Relaxed surfaces of NaAuF2 (R-3m)

Miller indices refer to the conventional cell with roughly a = 3.3 Å, c = 19.4 Å. A slab's termination, or an adsorbate's site, needn't be the most stable one. Unless it was free, the lattice is the bulk crystal's, which may come from another functional.

A (01-12) slab (6 Au, 12 F and 6 Na atoms), relaxed in r2SCAN:
24
Lattice="3.2651 0 0 0 6.7404 0 0 0 29.5296" pbc="T T F"
F 0 0.665 7.506
Na 1.633 6.043 7.964
Au 0 2.579 8.113
F 0 4.574 8.487
F 1.633 6.555 10.144
Au 1.633 1.765 10.726
Na 0 5.139 10.683
F 1.633 3.727 11.267
F 0 5.785 12.834
Au 0 0.993 13.406
Na 1.633 4.368 13.409
F 0 2.943 13.977
F 1.633 5.002 15.553
Au 1.633 0.212 16.124
Na 0 3.577 16.121
F 1.633 2.161 16.696
F 0 4.219 18.262
Na 1.633 2.806 18.847
Au 0 6.181 18.803
F 0 1.39 19.386
F 1.633 3.371 21.043
Au 1.633 5.367 21.417
Na 0 1.902 21.565
F 1.633 0.54 22.024

A (11-20) slab (7 Au, 14 F and 7 Na atoms), relaxed in r2SCAN:
28
Lattice="5.6552 0 0 1.8851 6.4714 0 0 0 24.6152" pbc="T T F"
Na 0 0 7.398
F 3.869 1.238 7.461
F 3.671 5.234 7.461
Au 3.77 3.236 7.598
Na 2.828 0 8.992
F 0.94 1.205 9.023
F 6.6 5.267 9.023
Au 0.943 3.236 9.104
Na 0 0 10.668
F 3.762 1.2 10.675
Au 3.77 3.236 10.703
F 3.778 5.271 10.675
Na 2.828 0 12.308
F 0.936 1.204 12.308
Au 0.943 3.236 12.308
F 6.604 5.267 12.308
Na 0 0 13.947
F 3.762 1.2 13.94
Au 3.77 3.236 13.912
F 3.778 5.271 13.94
Au 0.943 3.236 15.511
Na 2.828 0 15.623
F 0.94 1.205 15.593
F 6.6 5.267 15.593
Au 3.77 3.236 17.018
Na 0 0 17.218
F 3.869 1.238 17.154
F 3.671 5.234 17.154
